Relaxed structures from a DFT study of an O vacancy in a stack of orthorhombic Hf0.5Zr0.5O2 between TiN(111) electrodes with 5.6 more O per nm²

They can include metastable forms and reference structures, such as a clean host or a free molecule. Learned potentials proposed many of the starting structures, and made any amorphous part.

A periodic cell (Hf36N60O161Ti80Zr36), relaxed in r2SCAN:
373
Lattice="15.1531 0 0 0 10.5307 0 -0.4786 1.3889 25.1728" pbc="T T T"
Ti 1.708 2.491 0.027
Ti 7.689 2.521 0.009
Ti 4.664 2.567 0.006
Ti 9.161 5.077 0.025
Ti 12.268 5.239 0.017
Ti 1.681 7.768 0.036
Ti 4.646 7.839 0.002
Ti 7.722 7.797 0
Ti 10.726 7.814 0.019
Ti 9.181 10.341 0.033
Ti 3.165 10.365 0.041
Ti 3.203 5.117 0.061
N 12.24 3.452 1.002
N 1.658 0.766 1.128
N 4.677 0.787 1.115
N 7.687 0.774 1.126
N 10.709 0.768 1.098
N 13.766 0.837 1.051
N 0.172 3.432 1.076
N 6.184 3.431 1.111
N 1.647 6.025 1.116
N 7.69 6.043 1.121
N 10.73 6.012 1.072
N 4.682 6.069 1.133
N 13.771 6.083 1.092
N 0.125 8.7 1.074
N 6.191 8.694 1.104
N 12.262 8.717 1.082
N 3.18 3.397 1.162
N 9.182 3.37 1.162
N 9.212 8.638 1.154
N 3.164 8.659 1.162
Ti 13.778 4.314 2.241
Ti 0.113 1.664 2.278
Ti 3.154 1.66 2.303
Ti 6.184 1.671 2.305
Ti 9.214 1.651 2.3
Ti 12.27 1.692 2.254
Ti 1.653 4.293 2.292
Ti 4.69 4.288 2.327
Ti 7.684 4.279 2.324
Ti 10.718 4.274 2.274
Ti 0.104 6.932 2.283
Ti 3.179 6.94 2.319
Ti 6.186 6.934 2.299
Ti 9.216 6.924 2.299
Ti 12.268 6.952 2.29
Ti 7.698 9.547 2.32
Ti 1.654 9.563 2.292
Ti 4.677 9.551 2.315
Ti 10.724 9.558 2.284
Ti 13.765 9.595 2.264
N 1.637 2.546 3.535
N 10.736 2.545 3.529
N 13.765 2.56 3.507
N 0.121 5.184 3.522
N 9.212 5.161 3.549
N 12.254 5.187 3.51
N 1.631 7.81 3.533
N 10.741 7.807 3.536
N 13.766 7.825 3.521
N 0.121 10.454 3.525
N 12.254 10.463 3.508
N 4.678 2.53 3.564
N 7.7 2.525 3.569
N 3.159 5.177 3.552
N 6.186 5.161 3.565
N 4.679 7.802 3.567
N 7.702 7.79 3.566
N 3.162 10.442 3.552
N 6.185 10.426 3.559
N 9.209 10.427 3.552
Ti 1.629 0.802 4.782
Ti 4.683 0.779 4.809
Ti 7.685 0.761 4.814
Ti 10.731 0.795 4.779
Ti 13.763 0.795 4.768
Ti 0.115 3.436 4.766
Ti 3.154 3.421 4.799
Ti 6.197 3.388 4.829
Ti 9.22 3.427 4.8
Ti 12.259 3.443 4.757
Ti 4.677 6.043 4.803
Ti 7.687 6.024 4.815
Ti 1.627 6.066 4.784
Ti 10.726 6.054 4.781
Ti 13.769 6.055 4.782
Ti 0.116 8.701 4.772
Ti 3.148 8.687 4.797
Ti 6.195 8.654 4.822
Ti 9.219 8.683 4.794
Ti 12.264 8.708 4.762
N 12.252 1.701 5.949
N 1.628 4.32 5.946
N 10.738 4.336 5.94
N 12.254 6.961 5.949
N 1.633 9.589 5.95
N 10.739 9.604 5.93
N 6.179 1.618 6.034
N 0.125 1.675 5.975
N 3.155 1.692 5.955
N 9.226 1.656 5.974
N 4.656 4.283 5.985
N 7.708 4.254 6.033
N 13.757 4.313 5.965
N 0.128 6.938 5.979
N 6.174 6.878 6.022
N 9.231 6.918 5.98
N 3.153 6.959 5.96
N 7.708 9.517 6.021
N 4.656 9.551 5.981
N 13.756 9.584 5.963
Ti 1.669 2.585 7.05
Ti 10.746 2.608 7.035
Ti 3.123 5.22 7.045
Ti 12.213 5.205 7.035
Ti 10.756 7.886 7.034
Ti 3.129 10.488 7.047
Ti 12.211 10.476 7.036
Ti 7.713 2.463 7.11
Ti 4.644 2.554 7.093
Ti 13.764 2.577 7.061
Ti 6.17 5.099 7.107
Ti 0.131 5.169 7.076
Ti 9.241 5.177 7.09
Ti 7.701 7.731 7.099
Ti 1.667 7.848 7.05
Ti 4.656 7.827 7.089
Ti 13.762 7.839 7.059
Ti 0.13 10.446 7.064
Ti 6.175 10.353 7.113
Ti 9.241 10.442 7.079
O 1.606 0.852 8.322
O 10.732 0.87 8.254
O 3.151 3.5 8.277
O 12.293 3.509 8.334
O 1.613 6.117 8.329
O 10.761 6.174 8.256
O 3.154 8.767 8.278
O 12.29 8.778 8.314
O 9.295 8.576 8.428
O 7.558 0.646 8.5
O 4.556 0.65 8.518
O 13.943 0.777 8.513
O 6.328 3.255 8.515
O 9.305 3.309 8.478
O -0.014 3.401 8.486
O 4.556 5.914 8.498
O 7.49 5.89 8.51
O 13.948 6.046 8.536
O 6.286 8.525 8.463
O -0.043 8.681 8.527
Hf 0.465 1.782 9.793
Hf 0.47 7.027 9.805
Hf 13.456 9.643 9.805
Hf 5.861 1.571 9.887
Hf 8.047 4.204 9.913
Hf 13.375 4.437 9.87
Hf 5.855 6.842 9.878
Hf 8.084 9.483 9.88
Hf 10.642 1.924 10.019
Hf 3.301 4.571 10.034
Hf 3.305 9.844 10.029
Hf 10.597 7.113 10.055
O 1.836 3.168 10.649
O 9.282 5.718 10.568
O 1.853 8.433 10.641
O 12.08 11.024 10.627
O 12.052 5.796 10.704
O 4.6 3.142 10.755
O 7.23 7.889 10.843
O 4.617 8.41 10.779
O 9.304 11.038 10.763
O 1.913 0.633 10.866
O 12.011 3.208 10.876
O 1.901 5.89 10.878
O 12.053 8.449 10.871
O 6.708 10.514 10.919
O 7.152 2.653 10.976
O 6.777 5.351 11.037
O 14.505 3.18 11.12
O 9.506 8.594 11.133
O 14.576 11.056 11.119
O 4.446 0.67 11.246
O 9.474 3.2 11.169
O 14.571 5.803 11.156
O 4.442 5.92 11.217
O 14.539 8.426 11.156
Zr 3.095 2.123 12.096
Zr 3.095 7.372 12.091
Zr 10.852 9.952 12.063
Zr 13.055 1.893 12.153
Zr 0.914 4.539 12.197
Zr 13.092 7.151 12.2
Zr 0.915 9.817 12.178
Zr 10.625 4.629 12.349
Zr 8.425 1.689 12.394
Zr 8.266 6.812 12.376
Zr 5.468 9.623 12.435
Zr 5.556 4.343 12.455
O 10.389 6.646 12.487
O 1.675 3.059 13.45
O 11.863 3.124 13.424
O 12.418 5.636 13.375
O 2.163 5.837 13.446
O 1.659 8.324 13.436
O 6.853 8.341 13.397
O 11.879 8.468 13.409
O 12.318 10.93 13.405
O 7.037 10.984 13.429
O 2.123 11.104 13.447
O 6.88 3.096 13.482
O 4.325 2.658 13.709
O 4.315 7.93 13.694
O 9.64 10.456 13.695
O 14.227 2.445 13.87
O -0.172 5.068 13.947
O 14.227 7.699 13.904
O -0.223 10.35 13.895
O 9.239 2.522 14.059
O 4.782 5.225 14.114
O 4.701 10.506 14.112
O 9.028 7.649 14.278
O 10.144 4.933 14.474
Hf 10.944 1.567 14.612
Hf 10.888 6.859 14.63
Hf 0.727 1.562 14.712
Hf 5.86 1.634 14.736
Hf 3.065 4.229 14.667
Hf 13.239 4.197 14.663
Hf 8.216 4.266 14.679
Hf 0.756 6.819 14.719
Hf 5.874 6.898 14.689
Hf 3.028 9.498 14.673
Hf 8.1 9.468 14.7
Hf 13.246 9.458 14.677
O 11.878 2.97 15.902
O 7.204 5.669 15.883
O 12.326 5.669 15.897
O 11.861 8.273 15.909
O 12.231 10.873 15.915
O 1.778 2.954 15.957
O 6.808 3.019 15.991
O 2.14 5.588 15.974
O 1.779 8.216 15.961
O 6.766 8.312 15.984
O 2.105 10.852 15.986
O 7.166 10.913 15.954
O 9.87 1.092 16.4
O 4.144 3.702 16.42
O 4.12 8.979 16.43
O 14.263 8.959 16.441
O -0.267 1.046 16.474
O 4.81 1.129 16.523
O 14.254 3.685 16.452
O -0.214 6.335 16.498
O 4.832 6.382 16.515
O 9.135 9.068 16.498
O 9.106 3.741 16.612
O 9.957 6.458 16.587
Zr 10.846 4.614 17.098
Zr 13.208 1.939 17.209
Zr 8.208 1.955 17.237
Zr 5.813 4.595 17.213
Zr 8.22 7.245 17.213
Zr 13.218 7.209 17.177
Zr 5.778 9.861 17.24
Zr 10.844 9.854 17.21
Zr 3.131 1.956 17.284
Zr 0.747 4.569 17.256
Zr 3.159 7.213 17.267
Zr 0.739 9.835 17.288
O 11.824 3.209 18.444
O 12.235 5.836 18.434
O 7.177 5.878 18.481
O 11.858 8.468 18.464
O 7.157 11.13 18.524
O 12.212 11.112 18.514
O 6.796 3.249 18.57
O 1.767 3.254 18.571
O 2.119 5.875 18.567
O 1.786 8.517 18.573
O 6.796 8.513 18.563
O 2.091 11.157 18.583
O 9.162 2.497 19.047
O 14.251 2.533 18.951
O 9.856 5.142 18.952
O -0.282 5.179 18.996
O 4.76 5.184 18.993
O 4.162 7.836 19.037
O 9.183 7.817 19.004
O 14.264 7.838 18.951
O -0.284 10.442 19.044
O 9.83 10.429 18.988
O 4.743 10.463 19.005
O 4.138 2.569 19.053
Hf 10.861 1.656 19.75
Hf 13.155 4.273 19.679
Hf 5.841 6.906 19.745
Hf 10.888 6.888 19.685
Hf 13.176 9.515 19.748
Hf 0.713 1.671 19.812
Hf 5.831 1.662 19.759
Hf 3.114 4.3 19.821
Hf 8.226 4.287 19.758
Hf 0.719 6.918 19.753
Hf 8.177 9.54 19.781
Hf 3.136 9.552 19.825
O 11.835 2.998 21.027
O 12.212 5.628 20.952
O 11.81 8.257 21.019
O 7.135 5.593 21.051
O 7.133 10.872 21.076
O 12.216 10.939 21.122
O 1.698 2.991 21.17
O 6.757 2.996 21.184
O 2.096 5.634 21.171
O 6.795 8.234 21.185
O 1.689 8.259 21.171
O 2.131 10.882 21.171
O 9.745 6.288 21.321
O 14.199 3.647 21.357
O 4.765 6.293 21.417
O -0.321 6.355 21.415
O 14.148 8.972 21.442
O 9.774 11.549 21.422
O 4.772 11.568 21.438
O 9.209 3.651 21.467
O 9.199 8.918 21.494
O -0.299 11.555 21.527
O 4.121 3.659 21.552
O 4.131 8.894 21.555
Zr 8.214 1.941 22.221
Zr 10.829 9.82 22.213
Zr 3.16 1.937 22.251
Zr 13.266 2.058 22.319
Zr 0.473 4.694 22.342
Zr 10.848 4.684 22.271
Zr 3.161 7.131 22.288
Zr 8.224 7.119 22.257
Zr 0.603 9.798 22.252
Zr 5.719 4.67 22.358
Zr 5.707 9.926 22.374
Zr 13.246 7.22 22.453
O 11.712 6.25 23.32
O 14.047 5.469 23.604
O 11.828 3.18 23.73
O 7.019 5.811 23.75
O 11.831 8.758 23.726
O -0.307 3.005 23.833
O 9.578 5.298 23.811
O -0.28 8.38 23.824
O 7.158 10.997 23.783
O 5.705 3.192 23.904
O 1.418 5.669 23.934
O 4.203 5.714 23.86
O 5.703 8.47 23.92
O 1.2 10.886 23.935
O 4.205 10.955 23.866
O 13.296 11.15 23.88
O 8.637 2.843 24.001
O 2.712 2.957 23.977
O 8.697 8.173 23.985
O 2.697 8.255 23.966
O 10.208 10.881 23.964
Ti 13.371 3.988 25.071
Ti -0.348 6.599 25.098
Ti 13.292 9.223 25.098
Ti -0.316 11.874 25.14
Ti 11.756 11.86 25.146
Ti 10.166 3.899 25.165
Ti 5.677 6.582 25.159
Ti 5.7 11.841 25.153

A periodic cell (Hf36N60O161Ti80Zr36, net moment 2.1 μB), relaxed in HSE06:
373
Lattice="15.1531 0 0 0 10.5307 0 -0.4786 1.3889 25.1728" pbc="T T T"
Ti 10.657 2.46 0.033
Ti 9.203 5.061 0.041
Ti 7.686 7.697 0.05
Ti 10.752 7.763 0.027
Ti 3.188 10.322 0.045
Ti 12.236 10.419 0.027
Ti 7.671 2.416 0.073
Ti 1.698 2.489 0.081
Ti 3.214 5.065 0.061
Ti 12.297 5.181 0.07
Ti 1.678 7.769 0.084
Ti 9.232 10.338 0.065
N 12.235 3.439 1.049
N 1.654 0.728 1.121
N 4.699 0.76 1.122
N 10.735 0.75 1.141
N 13.755 0.846 1.087
N 0.168 3.434 1.092
N 6.175 3.41 1.116
N 1.654 5.996 1.112
N 4.696 6.039 1.135
N 7.744 5.995 1.143
N 10.754 5.989 1.097
N 0.119 8.689 1.084
N 6.186 8.677 1.115
N 12.272 8.697 1.092
N 7.738 0.729 1.158
N 9.169 3.34 1.183
N 3.178 3.39 1.195
N 13.762 6.069 1.166
N 9.204 8.612 1.156
N 3.152 8.652 1.185
Ti 6.237 1.601 2.324
Ti 9.239 1.634 2.309
Ti 0.142 1.657 2.305
Ti 3.164 1.659 2.256
Ti 12.258 1.713 2.251
Ti 1.676 4.315 2.3
Ti 7.664 4.321 2.311
Ti 10.706 4.294 2.269
Ti 13.806 4.301 2.254
Ti 0.12 6.912 2.294
Ti 3.2 6.947 2.276
Ti 6.243 6.875 2.31
Ti 9.243 6.905 2.295
Ti 12.264 6.979 2.265
Ti 1.687 9.582 2.317
Ti 7.675 9.593 2.323
Ti 10.73 9.579 2.275
Ti 13.788 9.58 2.259
Ti 4.676 4.186 2.396
Ti 4.648 9.442 2.368
N 1.655 2.533 3.53
N 10.743 2.522 3.536
N 13.767 2.552 3.515
N 0.147 5.167 3.525
N 12.259 5.177 3.518
N 1.648 7.795 3.529
N 10.748 7.787 3.532
N 13.769 7.814 3.524
N 0.143 10.432 3.518
N 12.267 10.45 3.512
N 4.687 2.516 3.563
N 7.701 2.508 3.568
N 6.179 5.141 3.563
N 3.175 5.162 3.551
N 9.196 5.15 3.559
N 4.69 7.785 3.569
N 7.706 7.772 3.56
N 3.179 10.426 3.551
N 6.179 10.401 3.561
N 9.2 10.409 3.559
Ti 4.699 0.839 4.725
Ti 4.687 6.096 4.718
Ti 1.64 0.759 4.76
Ti 10.743 0.753 4.788
Ti 13.784 0.765 4.767
Ti 0.117 3.419 4.779
Ti 3.139 3.39 4.849
Ti 6.247 3.39 4.813
Ti 9.258 3.413 4.795
Ti 12.265 3.4 4.772
Ti 1.646 6.034 4.768
Ti 7.662 5.966 4.847
Ti 10.74 6.014 4.78
Ti 13.792 6.034 4.786
Ti 0.108 8.695 4.775
Ti 6.253 8.657 4.811
Ti 9.249 8.662 4.787
Ti 12.263 8.665 4.777
Ti 7.668 0.708 4.851
Ti 3.141 8.659 4.853
N 0.143 1.654 5.945
N 3.158 1.656 5.918
N 12.243 1.695 5.938
N 1.615 4.333 5.941
N 10.753 4.324 5.894
N 13.748 4.317 5.937
N 3.159 6.922 5.92
N 12.245 6.954 5.936
N 1.617 9.595 5.944
N 10.748 9.591 5.889
N 13.744 9.584 5.934
N 6.16 1.605 6.016
N 9.219 1.646 5.967
N 4.67 4.278 5.98
N 7.743 4.254 6.016
N 0.147 6.921 5.955
N 6.154 6.865 6.007
N 9.219 6.903 5.967
N 4.673 9.543 5.977
N 7.746 9.523 5.994
Ti 1.678 2.578 7.008
Ti 10.727 2.626 7.017
Ti 13.777 2.584 7.031
Ti 3.126 5.22 7.034
Ti 12.202 5.201 6.99
Ti 1.682 7.837 7.005
Ti 7.669 7.78 7.043
Ti 13.776 7.848 7.028
Ti 10.737 7.896 7.009
Ti 3.134 10.491 7.035
Ti 12.206 10.473 6.997
Ti 4.647 2.477 7.137
Ti 7.676 2.499 7.053
Ti 6.155 5.044 7.13
Ti 9.269 5.145 7.103
Ti 0.129 5.151 7.074
Ti 4.651 7.742 7.123
Ti 6.165 10.298 7.128
Ti 0.124 10.437 7.057
Ti 9.261 10.411 7.088
O 10.732 0.862 8.242
O 10.763 6.164 8.244
O 1.625 0.854 8.304
O 3.163 3.492 8.264
O 12.318 3.533 8.305
O 1.631 6.127 8.309
O 3.161 8.757 8.26
O 12.304 8.781 8.295
O 0.02 3.35 8.447
O 9.28 8.563 8.406
O 4.548 0.633 8.52
O 7.517 0.605 8.487
O 13.975 0.732 8.5
O 6.328 3.216 8.498
O 9.291 3.297 8.465
O 7.447 5.84 8.509
O 4.547 5.901 8.505
O 13.989 5.997 8.527
O 6.299 8.49 8.456
O -0.039 8.64 8.509
Hf 0.482 1.765 9.779
Hf 0.485 7.01 9.793
Hf 13.455 9.623 9.799
Hf 5.871 1.541 9.883
Hf 8.057 4.186 9.919
Hf 13.366 4.428 9.873
Hf 5.868 6.813 9.878
Hf 8.086 9.458 9.877
Hf 10.641 1.885 10.03
Hf 3.312 4.547 10.043
Hf 3.311 9.821 10.036
Hf 10.605 7.087 10.058
O 9.281 5.705 10.571
O 1.859 8.413 10.647
O 12.08 10.988 10.633
O 1.846 3.147 10.659
O 12.053 5.77 10.719
O 4.618 3.126 10.773
O 7.259 7.845 10.829
O 4.625 8.392 10.789
O 9.29 11.02 10.774
O 1.916 0.61 10.863
O 7.193 2.596 10.946
O 12.03 3.157 10.852
O 1.907 5.867 10.872
O 12.067 8.416 10.871
O 6.684 10.459 10.904
O 6.767 5.305 11.041
O 14.513 3.172 11.1
O 14.547 8.415 11.14
O 9.529 8.585 11.113
O 14.58 11.048 11.11
O 4.442 0.662 11.244
O 9.495 3.193 11.172
O 14.577 5.797 11.151
O 4.443 5.91 11.22
Zr 3.098 2.118 12.102
Zr 3.096 7.372 12.096
Zr 10.852 9.944 12.069
Zr 13.058 1.884 12.154
Zr 0.921 4.535 12.198
Zr 13.104 7.145 12.205
Zr 0.92 9.813 12.18
Zr 8.442 1.69 12.398
Zr 10.606 4.627 12.374
Zr 8.273 6.805 12.383
Zr 5.453 9.622 12.438
Zr 5.523 4.349 12.466
O 10.381 6.636 12.486
O 11.871 3.129 13.417
O 12.406 5.652 13.389
O 2.146 5.842 13.441
O 1.664 8.329 13.438
O 6.845 8.35 13.391
O 11.886 8.469 13.402
O 12.311 10.935 13.41
O 7.036 10.996 13.419
O 2.11 11.109 13.442
O 1.677 3.062 13.45
O 6.879 3.109 13.462
O 4.329 2.677 13.7
O 4.316 7.946 13.685
O 9.631 10.473 13.681
O 14.224 2.454 13.855
O -0.18 5.075 13.925
O 14.229 7.71 13.887
O -0.228 10.356 13.879
O 9.247 2.544 14.042
O 4.764 5.244 14.107
O 4.693 10.522 14.097
O 9.03 7.669 14.255
O 10.144 4.941 14.481
Hf 10.942 1.579 14.616
Hf 10.884 6.865 14.633
Hf 0.718 1.567 14.714
Hf 5.861 1.645 14.731
Hf 3.055 4.238 14.673
Hf 13.236 4.206 14.667
Hf 8.21 4.281 14.676
Hf 0.749 6.825 14.723
Hf 5.87 6.909 14.694
Hf 3.025 9.508 14.678
Hf 8.094 9.475 14.698
Hf 13.243 9.464 14.682
O 11.884 2.975 15.908
O 7.185 5.676 15.892
O 12.308 5.671 15.919
O 11.87 8.275 15.912
O 12.21 10.876 15.923
O 1.784 2.953 15.961
O 6.812 3.028 15.987
O 2.114 5.587 15.978
O 1.788 8.214 15.966
O 6.773 8.32 15.985
O 2.078 10.851 15.988
O 7.149 10.922 15.954
O 9.849 1.101 16.398
O 4.148 3.712 16.416
O 14.264 3.684 16.444
O 4.125 8.988 16.427
O 14.273 8.957 16.435
O -0.295 1.047 16.467
O 4.789 1.138 16.51
O -0.241 6.336 16.489
O 4.81 6.392 16.511
O 9.144 9.071 16.491
O 9.112 3.746 16.606
O 9.931 6.464 16.584
Zr 10.831 4.638 17.113
Zr 8.203 1.979 17.24
Zr 13.204 1.96 17.221
Zr 5.8 4.617 17.217
Zr 13.208 7.224 17.188
Zr 8.213 7.266 17.223
Zr 5.767 9.885 17.239
Zr 10.83 9.876 17.22
Zr 3.131 1.98 17.29
Zr 0.73 4.59 17.265
Zr 3.155 7.234 17.277
Zr 0.723 9.854 17.296
O 11.821 3.24 18.449
O 7.162 5.904 18.48
O 12.214 5.869 18.451
O 11.849 8.495 18.463
O 12.194 11.142 18.518
O 7.144 11.158 18.522
O 1.762 3.285 18.57
O 6.791 3.278 18.564
O 2.1 5.907 18.57
O 1.777 8.549 18.578
O 6.788 8.542 18.554
O 2.076 11.188 18.578
O 14.253 7.869 18.947
O 9.151 2.526 19.044
O 4.129 2.603 19.043
O 14.241 2.565 18.95
O -0.3 5.21 18.99
O 4.744 5.214 18.977
O 9.839 5.169 18.957
O 9.167 7.844 19.004
O 4.15 7.868 19.03
O -0.298 10.474 19.038
O 4.731 10.495 18.987
O 9.818 10.456 18.99
Hf 13.139 4.305 19.697
Hf 5.829 6.932 19.74
Hf 10.865 6.912 19.706
Hf 0.704 1.697 19.815
Hf 5.821 1.693 19.759
Hf 10.846 1.686 19.761
Hf 3.102 4.334 19.829
Hf 8.212 4.308 19.776
Hf 0.701 6.945 19.768
Hf 13.164 9.538 19.757
Hf 3.13 9.588 19.827
Hf 8.158 9.566 19.789
O 11.832 3.027 21.036
O 12.178 5.654 20.977
O 11.796 8.294 21.016
O 7.107 5.623 21.055
O 7.107 10.904 21.086
O 12.198 10.974 21.133
O 1.708 3.016 21.165
O 6.764 3.021 21.179
O 2.071 5.672 21.183
O 1.687 8.293 21.186
O 6.79 8.261 21.168
O 2.112 10.913 21.173
O 9.714 6.311 21.349
O 14.2 3.669 21.365
O 4.737 6.315 21.398
O -0.354 6.382 21.419
O 14.143 8.996 21.449
O 4.74 11.594 21.421
O 9.749 11.578 21.433
O 9.206 3.674 21.484
O 9.182 8.945 21.502
O -0.311 11.58 21.534
O 4.122 3.685 21.554
O 4.128 8.922 21.557
Zr 3.151 1.982 22.243
Zr 8.195 1.972 22.233
Zr 10.808 9.86 22.213
Zr 13.26 2.093 22.314
Zr 10.828 4.725 22.306
Zr 3.163 7.177 22.277
Zr 8.19 7.166 22.256
Zr 0.591 9.828 22.259
Zr 0.44 4.747 22.368
Zr 5.703 4.723 22.38
Zr 5.685 9.988 22.4
Zr 13.209 7.266 22.477
O 11.684 6.311 23.355
O 14.046 5.527 23.61
O 11.858 3.23 23.727
O 7.003 5.864 23.727
O 11.886 8.859 23.659
O -0.282 3.067 23.841
O 4.216 5.718 23.831
O -0.226 8.413 23.823
O 4.222 10.957 23.84
O 7.123 11.036 23.784
O 5.731 3.22 23.889
O 9.595 5.268 23.859
O 5.718 8.491 23.9
O 1.225 10.866 23.942
O 13.317 11.235 23.898
O 8.641 2.824 24.02
O 2.736 2.937 24.003
O 1.432 5.635 23.953
O 2.728 8.231 23.99
O 8.699 8.152 23.994
O 10.215 10.882 23.986
Ti 4.177 4.002 25.141
Ti 13.37 4.001 25.058
Ti -0.381 6.639 25.095
Ti 5.691 6.653 25.126
Ti 13.302 9.136 25.074
Ti 4.16 9.267 25.144
Ti -0.331 11.872 25.125
Ti 5.71 11.901 25.126
